Relaxed structures: amorphous As20Ge17Te63

A learned potential made each cell by melting and quenching, and DFT then relaxed it at 0 K.

A cell of the glass, with its volume free (As20Ge17Te63), relaxed in r2SCAN+rVV10:
100
Lattice="14.9958 0 0 0 14.9958 0 0 0 14.9958" pbc="T T T"
Te 3.477 1.577 0.15
As 6.068 1.885 0.147
Te 2.114 8.202 0.108
Te 2.084 12.32 0.128
As 10.89 9.443 0.339
Te 6.581 4.421 0.628
Te 11.577 3.076 1.188
Te 12.343 13.819 1.152
Te 9.007 14.77 1.332
Te 0.564 4.048 1.505
Ge 1.615 10.247 1.661
Te 7.76 7.905 1.806
Te 5.104 10.844 1.858
Te 3.741 6.288 2.109
Ge 6.99 1.11 2.308
Te 1.342 13.95 2.333
As 2.345 2.274 2.432
Te 14.175 10.122 2.411
As 10.474 1.356 2.856
Te 1.197 6.252 3.146
Te 10.63 6.381 3.152
Te 4.293 3.774 3.393
Ge 7.025 9.902 3.379
Te 5.12 14.673 3.412
As 3.239 10.145 3.528
Te 13.74 13.77 3.617
Te 8.399 2.762 3.75
As 8.371 11.99 3.773
Te 11.146 10.118 3.92
As 13.011 6.42 4.157
Te 2.917 12.545 4.618
Te 13.478 2.495 4.724
Te 6.848 5.995 4.894
Ge 6.678 13.291 5.089
Te 10.897 14.086 5.103
Te 0.074 9.568 5.177
Ge 12.669 8.556 5.397
Ge 9.341 6.379 5.461
Te 6.068 8.674 5.532
As 2.944 3.516 5.722
As 9.934 11.582 5.704
Ge 12.769 4.733 5.912
Te 5.117 11.697 6.435
Te 0.31 12.52 6.416
Te 5.023 1.981 6.466
Te 3.432 5.981 6.47
Ge 13.998 1.211 6.924
Te 10.362 4.467 6.895
Te 7.86 14.867 6.868
Te 9.153 8.576 6.965
Te 1.31 0.095 7.202
Ge 12.186 14.537 7.348
Te 14.555 5.229 7.742
Te 11.842 8.336 7.846
As 6.437 3.506 8.054
Te 13.022 12.229 8.093
Te 0.413 8.669 8.175
Te 3.147 8.849 8.333
Ge 4.577 5.06 8.62
Te 13.856 2.845 8.959
Te 10.577 0.531 9.172
Te 6.287 14.415 9.336
Te 9.356 11.94 9.421
Te 2.497 3.772 9.483
Te 5.53 7.122 9.949
Ge 6.117 2.019 10.042
Te 8.145 6.142 9.995
Te 3.622 11.262 9.991
As 0.966 11.484 10.043
Te 7.019 10.389 10.095
Te 11.861 5.106 10.827
As 12.589 0.562 10.918
Te 0.004 7.502 11.043
As 8.524 13.71 11.122
Te 3.823 2.184 11.291
Te 10.495 9.106 11.362
As 12.48 13.136 11.393
Te 1.084 13.71 11.425
Te 8.005 2.312 11.855
Ge 0.611 9.89 11.96
Ge 6.911 12.086 12.107
Te 4.756 13.499 12.094
Ge 7.71 4.909 12.243
As 14.703 3.378 12.332
Ge 11.163 6.905 12.589
As 11.288 1.476 12.817
As 12.349 3.729 13.004
Te 3.063 9.808 13.013
Te 10.562 12.93 13.182
As 14.193 13.231 13.154
Ge 11.659 10.485 13.267
Te 5.434 5.542 13.365
Te 0.361 5.687 13.435
As 14.111 10.823 13.749
Te 9.427 5.628 14.083
Te 0.21 1.599 14.286
As 8.602 8.862 14.461
Te 7.645 11.395 14.555
Te 12.638 7.494 14.704
Ge 12.659 1.108 14.869

A cell of the glass, with its volume free (As20Ge17Te63), relaxed in r2SCAN+rVV10:
100
Lattice="15.0394 0 0 0 15.0394 0 0 0 15.0394" pbc="T T T"
Te 3.586 2.727 0.124
As 10.915 12.603 0.299
Te 9.961 2.397 0.443
Te 13.884 0.839 0.609
Te 2.354 6.891 0.82
Te 9.151 4.845 1.404
Ge 15.03 13.713 1.503
Te 13.177 5.442 1.628
Te 5.399 11.17 1.775
As 2.805 11.393 1.892
Te 2.604 14.082 1.901
As 6.659 4.506 2.205
Te 6.186 7.111 2.175
Te 14.212 8.051 2.176
Te 1.134 2.822 2.315
Te 10.969 1.24 2.756
Te 7.228 14.421 2.757
Te 8.972 10.551 3.059
Te 11.597 8.208 3.204
Te 13.808 13.136 3.738
Te 8.563 1.359 4.133
Te 14.925 10.567 4.152
Te 14.143 3.046 4.262
As 2.456 11.018 4.35
Ge 7.886 12.46 4.412
Ge 11.279 10.608 4.461
Te 2.926 2.202 4.581
Ge 5.463 6.588 4.622
Ge 1.915 13.552 4.644
Te 2.863 6.235 4.66
As 6.872 4.524 4.764
Te 11.001 4.37 4.94
Te 8.888 6.178 4.943
Te 4.542 14.222 5.326
As 14.927 0.764 5.66
Te 13.974 6.91 5.684
Te 5.684 11.683 5.679
Te 9.538 13.569 6.109
As 6.118 8.416 6.174
As 1.058 2.899 6.342
Te 12.424 0.856 6.604
Te 10.275 9.191 6.58
As 12.033 5.64 7.024
As 3.847 8.745 7.056
Te 2.94 6.208 7.496
Te 0.999 13.561 7.467
Te 3.561 2.192 7.651
Ge 9.894 11.47 7.655
Ge 3.34 14.652 7.688
Ge 0.309 7.091 7.881
Te 13.516 3.732 8.042
Te 7.495 7.082 8.042
Te 12.593 11.895 8.067
Te 8.895 2.775 8.242
Te 0.551 9.639 8.322
Te 6.927 0.599 8.682
Ge 12.643 14.485 8.839
Te 4.441 9.742 9.37
Te 8.059 12.036 9.422
Te 4.702 13.727 9.639
Te 14.345 5.702 9.836
As 5.578 4.318 9.91
Te 14.854 0.313 10.004
Ge 6.546 8.299 10.124
Ge 7.986 4.033 10.298
Te 11.167 8.86 10.347
Te 11.315 2.27 10.373
Te 10.581 14.67 10.419
Ge 14.665 10.063 10.74
As 12.416 11.182 10.701
Te 2.923 7.057 10.821
Te 9.033 6.25 11.003
As 6.304 0.747 11.21
Te 2.479 2.809 11.187
Ge 5.45 6.397 11.248
Ge 7.692 10.215 11.267
Te 1.561 11.677 11.306
As 5.229 2.891 11.898
Te 13.668 1.986 11.954
As 1.844 5.125 12.269
Te 8.085 2.425 12.373
Te 14.715 8.138 12.494
Te 5.572 11.305 12.535
Te 11.534 5.245 12.637
Ge 12.127 7.786 12.577
As 0.202 13.353 12.818
Te 2.574 14.493 13.102
Ge 9.208 10.546 13.198
As 1.612 1.834 13.544
As 11.617 10.924 13.615
Te 5.904 5.993 13.777
Te 11.99 14.598 13.935
Te 13.944 4.811 14.142
Ge 3.461 5.178 14.173
Te 2.935 9.093 14.273
Te 8.465 12.79 14.271
Te 8.975 8.386 14.642
As 5.499 9.633 14.643
As 11.577 8.725 14.797
Te 14.852 11.698 14.93

A cell of the glass, with its volume free (As20Ge17Te63), relaxed in r2SCAN+rVV10:
100
Lattice="14.8382 0 0 0 14.8382 0 0 0 14.8382" pbc="T T T"
Te 10.637 7.409 0.045
Te 7.984 10.541 0.059
Te 4.366 12.574 0.102
Te 13.183 13.573 0.129
Te 1.411 1.037 0.435
As 8.566 0.618 0.645
Te 5.593 7.199 0.873
As 6.846 12.762 1.03
Te 12.501 2.682 1.068
As 14.021 4.844 1.146
Te 2.017 8.443 1.162
Ge 3.293 5.774 1.402
Ge 10.211 3.78 1.691
Ge 12.382 6.596 1.838
Te 4.882 3.22 1.929
As 12.237 11.78 1.887
Te 2.704 12.463 2.379
Te 7.402 6.167 2.704
Te 10.401 13.436 2.715
Te 8.914 1.922 2.923
Ge 3.282 10.004 2.944
As 5.835 9.79 3.032
Te 13.826 8.366 3.078
As 2.638 2.825 3.311
Te 9.528 9.23 3.425
As 6.412 12.168 3.403
As 14.088 12.109 3.591
Te 10.82 5.45 3.659
Ge 8.843 11.706 3.929
Te 14.077 14.692 3.94
Te 3.543 6.489 4.116
Te 3.361 0.542 4.292
Ge 11.841 9.105 4.658
Te 13.356 4.063 4.896
Ge 6.189 6.714 5.23
As 2.951 4.245 5.337
Te 2.1 9.471 5.254
Te 6.015 9.361 5.545
As 7.077 0.038 5.691
Te 12.649 11.354 5.699
Te 5.519 3.734 5.978
Ge 0.898 14.618 6.045
Te 8.939 3.733 6.142
Te 2.552 12.113 6.11
Ge 4.981 1.21 6.271
Ge 14.084 6.48 6.336
Te 10.914 14.787 6.458
Ge 12.424 2.254 6.649
Te 9.339 12.011 6.553
Te 11.59 7.459 6.652
Te 0.255 2.393 6.762
Ge 8.726 1.324 7.03
Te 6.838 12.93 7.402
Te 7.981 7.113 8.033
Te 13.997 13.549 8.111
Te 5.132 6.774 8.171
Te 0.044 9.527 8.32
Ge 1.143 11.896 8.371
Te 3.845 0.383 8.503
Te 11.502 3.737 8.632
Te 14.136 5.389 8.82
Te 2.086 5.965 8.842
Te 4.45 9.352 9.248
Te 8.517 9.557 9.172
As 3.518 2.949 9.356
As 7.334 3.69 9.435
Te 8.098 1.199 9.585
Ge 2.032 8.417 9.621
As 0.141 1.197 9.879
Te 12.034 11.233 9.878
Te 10.388 13.54 10.107
Te 2.692 11.833 10.598
Te 12.641 2.129 10.666
Te 11.894 7.512 10.684
Te 9.031 5.227 10.806
Te 6.844 11.533 10.935
Te 5.379 3.381 11.145
Te 1.847 2.715 11.359
As 3.32 14.281 11.429
As 10.778 9.717 11.678
Te 14.278 14.35 11.864
Te 0.909 8.535 12.048
As 14.49 10.98 12.09
Te 7.486 7.861 12.194
Te 5.78 13.891 12.289
As 10.396 3.982 12.743
Te 9.415 13.086 12.65
Te 3.555 6.376 12.753
Ge 11.771 6.077 12.897
As 6.184 10.035 13.057
Ge 1.637 14.101 13.346
As 6.073 5.978 13.397
Te 14.259 5.534 13.524
Ge 3.216 8.969 13.498
Te 12.591 10.018 13.611
Te 10.864 0.334 14.017
Te 7.427 2.512 14.08
Te 3.697 2.33 14.352
Te 0.846 11.735 14.418
As 8.883 4.7 14.591

A cell of the glass, with its volume free (As20Ge17Te63), relaxed in r2SCAN+rVV10:
100
Lattice="14.9757 0 0 0 14.9757 0 0 0 14.9757" pbc="T T T"
Te 10.469 0.542 0.474
As 14.552 9.184 0.527
As 12.183 9.967 0.61
As 0.06 11.578 0.974
Ge 12.155 13.678 1.167
Te 2.506 1.666 1.467
Ge 5.045 2.281 1.699
Ge 2.337 5.801 1.79
Te 9.003 11.769 1.788
Te 6.429 8.413 1.916
Te 14.762 5.054 2.003
Te 2.462 11.633 2.035
Te 10.53 7.596 2.124
Te 14.335 14.808 2.165
Te 2.652 8.345 2.381
As 4.391 4.594 2.753
As 9.948 1.321 2.944
As 14.961 8.441 2.908
Ge 8.716 9.385 2.907
As 11.336 12.189 2.948
Te 11.835 3.217 3.002
Te 6.397 0.618 3.206
Te 8.153 4.716 3.251
Ge 6.079 6.304 3.499
Ge 10.94 14.31 4.136
Te 0.264 10.699 4.318
Ge 14.852 4.618 4.577
Ge 7.257 2.624 4.662
Te 12.256 8.156 4.699
Te 2.761 14.041 4.736
Te 13.377 14.825 4.89
Te 1.401 2.533 5.027
Ge 3.586 3.937 5.016
Te 4.44 11.808 5.221
Te 7.882 9.737 5.335
As 12.663 3.747 5.439
Ge 2.531 9.566 5.354
Te 5.205 7.26 5.817
Te 0.856 6.729 5.862
Ge 11.732 6.021 5.995
Te 9.235 1.924 6.113
Te 9.268 13.712 6.068
Te 10.052 11.001 6.442
Te 5.504 3.042 6.523
As 3.186 5.736 6.618
Te 9.154 5.844 6.568
Te 1.75 14.257 7.279
Te 13.023 9.332 7.863
Te 1.764 10.404 7.937
As 4.019 11.866 7.901
Te 13.264 12.882 7.907
Te 14.216 3.046 8.177
Te 6.094 10.252 8.303
Te 13.066 6.519 8.375
Te 6.365 14.139 8.359
As 3.468 0.766 8.681
Te 10.944 14.546 8.69
Te 9.215 7.465 8.804
Te 10.573 3.707 8.956
As 1.735 2.714 9.098
Ge 1.331 7.91 9.103
Te 8.198 1.136 9.314
As 7.501 12.078 9.555
Te 3.817 7.165 9.864
As 10.99 6.104 10.115
Te 5.195 3.211 10.362
Ge 13.374 9.822 10.41
Te 14.158 12.295 10.445
Te 2.451 14.383 10.65
As 2.983 4.219 10.848
As 0.619 1.499 10.953
Te 3.684 11.315 10.981
Te 14.128 3.924 11.108
Ge 11.687 2.799 11.157
Te 11.93 0.23 11.273
Te 10.962 9.575 11.415
Te 0.373 8.594 11.556
Ge 6.06 12.366 11.581
Ge 4.46 8.894 11.693
Te 7.085 8.798 11.801
Te 8.271 0.144 11.956
As 5.703 14.727 12.251
As 2.04 2.534 12.711
Te 9.988 3.855 12.866
Te 13.194 6.582 13.372
Te 7.218 10.989 13.492
As 0.832 12.032 13.635
Ge 11.423 8.489 13.735
Te 14.91 3.429 13.961
Te 12.486 12.197 14.004
Te 0.284 14.641 13.952
As 2.767 0.532 14.064
Te 3.322 8.781 14.09
Te 3.019 5.674 14.156
Te 3.437 11.77 14.301
Te 6.181 2.63 14.365
Te 5.744 5.44 14.55
Te 9.112 7.707 14.572
Te 11.763 4.684 14.779
Te 6.283 14.401 14.8

A cell of the glass, with its volume free (As20Ge17Te63), relaxed in r2SCAN+rVV10:
100
Lattice="14.9613 0 0 0 14.9613 0 0 0 14.9613" pbc="T T T"
Te 0.56 5.164 0.629
Te 3.064 12.012 0.559
As 6.38 6.493 0.657
Te 6.287 14.366 0.7
Te 13.055 1.413 1.03
Te 3.955 3.303 1.123
Te 6.934 10.223 1.204
Te 9.547 13.433 1.248
Te 12.981 4.238 1.378
As 12.73 9.007 1.439
Ge 9.474 10.802 1.391
Te 14.224 11.222 1.373
Te 9.863 7.159 1.876
Ge 8.74 4.757 1.96
Te 1.563 14.359 2.2
As 8.01 1.383 2.534
As 1.19 9.967 2.792
As 11.051 9.877 3.135
Te 4.459 12.009 3.062
Te 10.214 2.932 3.171
Te 14.453 8.019 3.283
Te 6.619 4.933 3.537
Te 3.967 8.563 3.504
Te 0.637 1.825 3.597
Te 12.408 12.008 3.721
Te 8.558 14.141 3.885
Te 4.468 1.171 4.22
Te 3.261 5.941 4.17
Ge 6.742 2.461 4.371
As 2.514 13.222 4.395
Te 6.485 8.851 4.721
As 0.792 11.449 4.761
As 12.405 4.54 5.1
As 2.566 2.689 5.231
Ge 10.125 1.2 5.485
Te 10.797 6.537 5.58
Te 10.337 11.827 5.84
Te 14.729 5.428 5.949
Te 14.938 14.947 5.921
Te 5.753 12.095 6.168
Te 2.148 10.077 6.554
Te 7.832 1.914 6.732
Te 12.415 8.673 6.799
Te 3.26 6.299 6.892
Te 11.473 14.103 6.894
Te 11.719 2.832 7.156
As 5.744 9.515 7.182
As 1.831 1.326 7.25
Te 6.182 6.448 7.313
As 8.234 9.663 7.573
Ge 9.42 4.247 7.778
Ge 13.696 6.728 8.012
Te 4.32 13.604 7.994
Ge 13.56 10.885 8.337
Ge 2.259 11.997 8.304
Te 0.305 3.145 8.452
Te 4.149 3.185 8.543
Te 14.935 13.328 8.463
Te 8.572 7.484 9.005
Te 8.069 13.432 9.116
Te 11.968 5.286 9.442
Ge 10.669 13.585 9.376
Ge 5.608 5.134 9.5
Te 0.675 7.356 9.629
As 8.332 10.906 9.751
As 5.773 1.67 9.979
Te 9.257 3.043 10.249
Ge 0.044 9.846 10.164
Te 11.679 11.316 10.184
Te 11.971 0.529 10.6
Te 5.946 10.341 10.559
Te 2.37 10.936 10.649
Ge 0.957 2.455 10.858
Te 4.41 6.91 10.943
Te 2.218 0.118 11.003
As 6.858 3.63 11.05
Te 11.719 7.516 11.102
Ge 6.911 7.964 11.324
As 4.373 1.218 12.009
Te 2.706 3.979 12.112
Te 5.065 13.528 12.188
Te 13.747 2.908 12.273
Te 14.051 10.123 12.6
Te 8.94 13.091 12.95
Ge 10.949 14.79 12.926
Ge 0.039 6.165 12.973
Te 0.072 13.951 13.158
As 7.421 0.264 13.369
Te 12.32 6.293 13.495
Te 1.055 8.608 13.793
Ge 14.868 1.436 14.105
Te 10.509 9.974 14.094
Te 9.627 1.684 14.202
As 9.371 7.584 14.241
As 6.963 8.444 14.185
As 3.935 14.311 14.448
Ge 1.844 3.057 14.496
Te 7.815 4.539 14.468
Te 12.592 13.481 14.536
Te 4.009 5.812 14.761

A cell of the glass, with its volume free (As20Ge17Te63), relaxed in r2SCAN+rVV10:
100
Lattice="15.0399 0 0 0 15.0399 0 0 0 15.0399" pbc="T T T"
Te 8.79 4.245 0.201
Te 0.163 5.014 0.475
Ge 9.82 1.878 0.845
Te 4.781 5.026 0.77
Te 5.863 13.127 1.322
As 5.697 9.098 1.443
Ge 14.636 12.979 1.449
Te 8.595 13.467 1.994
As 0.548 0.147 2.065
Te 7.991 8.049 2.063
Te 1.248 11.015 2.135
As 12.406 13.268 2.513
Te 1.534 4.148 2.712
Te 11.451 5.492 2.732
Te 4.028 7.484 2.696
Te 11.392 9.563 2.804
As 13.793 8.388 2.906
Ge 5.798 11.096 3.012
As 2.616 14.241 3.079
Te 9.294 1.019 3.233
Te 6.088 4.02 3.284
Te 13.562 0.205 3.799
Te 3.688 1.499 3.85
Ge 10.265 3.61 4.205
Te 8.067 11.368 4.3
As 12.206 11.57 4.322
Ge 5.749 6.338 4.351
Ge 0.216 5.426 4.535
As 13.051 6.592 4.483
As 7.98 7.316 4.556
Te 14.551 10.286 4.643
Te 5.903 0.127 4.778
Te 3.938 10.794 4.853
Te 1.548 7.578 5.342
Te 2.449 13.153 5.45
Te 7.867 3.703 5.612
Te 6.785 9.299 5.81
Te 11.941 3.118 6.159
Te 0.574 3.876 6.586
Te 8.894 14.158 6.603
Te 4.946 6.378 6.865
Te 0.363 15.031 6.926
As 11.95 5.497 7.247
Te 11.941 9.78 7.258
Ge 5.96 0.584 7.367
Ge 14.787 12.389 7.431
As 0.161 7.676 7.623
Te 9.301 10.471 7.68
As 6.961 4.949 7.825
Te 4.518 2.677 7.937
As 14.317 5.377 8.24
Te 12.091 14.122 8.229
Te 8.327 1.258 8.265
Te 2.085 11.048 8.255
Te 5.367 13.306 8.411
Te 8.805 6.699 8.587
Ge 9.838 12.866 8.712
As 1.804 0.954 8.881
As 10.535 4.756 9.199
Te 2.268 7.64 9.249
As 11.741 8.457 9.601
Te 13.208 2.262 9.839
Ge 3.394 14.294 9.783
As 2.15 5.082 9.908
Te 6.486 9.979 10.042
Te 14.031 13.069 10.009
Te 14.134 9.306 10.341
Ge 0.018 0.532 10.51
Ge 5.179 2.683 10.483
Te 2.211 12.165 10.8
As 10.615 10.248 10.891
Te 8.716 13.597 11.035
Te 7.708 3.282 11.117
Te 4.459 5.119 11.113
Te 11.931 5.915 11.113
Ge 8.396 9.443 11.718
Te 4.392 0.566 11.828
Te 0.469 5.619 11.911
Ge 14.079 3.394 12.037
As 11.128 13.449 12.072
Te 4.434 8.386 12.336
As 5.258 10.889 12.288
Te 8.585 6.958 12.498
As 10.764 0.745 12.773
Te 0.678 1.558 12.857
Te 14.01 8.821 13.046
Ge 11.572 9.713 13.076
Te 11.927 4.138 13.303
Ge 7.341 2.739 13.656
Te 7.505 10.819 13.76
Te 14.4 12.864 13.899
Ge 2.427 5.258 13.998
Te 8.474 0.338 14.124
Te 2.061 13.816 14.068
Te 2.436 7.981 14.28
Te 11.247 12.028 14.339
Te 10.165 8.014 14.49
Te 5.01 2.443 14.716
Te 12.206 1.171 15.007
Te 3.207 11.46 15.03
